Crystal record: Y2AsPO6 (R3m)

Y2AsPO6 was modelled from ScAsO3 (R3m; itself a constructed crystal) by replacing 50% of the As by P in an ordered pattern, then replacing Sc by Y.

Structure relaxed by HSE06 in the program VASP. Relaxed separately: r2SCAN (VASP) and the machine-learned potential MACE-MPA-0+D3(BJ).

Computing times, on virtual CPUs of a shared AMD EPYC server
Method | k-points | One run
HSE06 (VASP) | 3×3×3 | 6.4 min on 8 CPUs
r2SCAN (VASP) | 5×5×5 | 2.7 min on 1 CPU
r2SCAN+rVV10 (VASP) | 5×5×5 | 4.2 min on 1 CPU
LMBJ (VASP) | 5×5×5 | 5.4 min on 1 CPU
DD-RSH-CAM (VASP) | 3×3×3 | 6.5 min on 6 CPUs
HSE06+BSE (VASP) | 5×5×5 | 11 min on 16 CPUs
MACE-MPA-0+D3(BJ) | n/a | under 1 s on 1 CPU
One run is the wall time to compute the 10-atom cell from scratch, at fixed geometry with those k-points, plus any analysis of its bands, orbitals and charges, which differs between methods. One run of DD-RSH-CAM (VASP) leaves out the run for its permittivity. Semilocal runs correct the energies, forces and stresses of HSE06 (VASP) for a coarse k-mesh, and a single run's time leaves them out. The time of a method with +BSE in its name includes its semilocal bands and screening, but not the run whose gap it borrows.

The formation energy's elemental references include orthorhombic P. The HSE06 k-mesh is coarse, which can put its gap about 0.05 eV off.

Band gap (eV): HSE06 gives 4.87, r2SCAN gives 3.93
Formation energy (eV/atom): HSE06 gives −2.682, r2SCAN gives −2.755, MACE-MPA-0+D3(BJ) gives −2.673
Volume per atom (Å³): HSE06 gives 17.15, r2SCAN gives 17.10, MACE-MPA-0+D3(BJ) gives 17.29
Bulk modulus (GPa): MACE-MPA-0+D3(BJ) gives 77

In HSE06 the gap is nearly direct. The hybrid DD-RSH-CAM in the program VASP disagrees on the band gap, giving 6.30 eV. Excitons were added by the Bethe-Salpeter equation (HSE06+BSE, in VASP), on r2SCAN bands moved rigidly to the gap of HSE06. In tests, such excitons' binding energies lay 10 to 90% above those of published calculations. The ions are held still. In a polar crystal their screening weakens the real binding, at times severalfold if it is well under 1 eV. The equation's k-mesh and limited bands can put its refractive index 5% off, or 10% near the absorption edge. HSE06's gap is often 1 to 3 eV too narrow in a wide-gap crystal, and about 1 eV in a thin film, which puts the excitons too low by as much, and an index up to 15% too high. In HSE06+BSE, the lowest direct exciton's binding energy is 0.90 eV, the lowest bright exciton's energy is 4.00 eV and the mean refractive index at 589 nm is 1.90. The binding energy counts from the smallest direct gap, and that exciton is bright.

At 0 K, MACE-MPA-0+D3(BJ) finds no imaginary vibration in a supercell of 80 atoms.

The crystal is trigonal (R3m). Its primitive cell in JSON:
{"lattice_angstrom": [[-6.0085, 0.0, 0.0], [3.0043, -5.2035, 0.0], [3.0043, -1.7345, 5.4868]], "species": ["O", "O", "O", "O", "O", "O", "Y", "Y", "P", "As"], "fractional": [[0.2523, 0.7477, 0.3494], [0.7552, 0.2448, 0.8407], [0.2523, 0.1553, 0.3494], [0.7552, 0.6697, 0.8407], [0.8447, 0.7477, 0.3494], [0.3303, 0.2448, 0.8407], [0.9967, 0.0033, 0.99], [0.5007, 0.4993, 0.5021], [0.1664, 0.8336, 0.4993], [0.6749, 0.3251, 0.0247]]}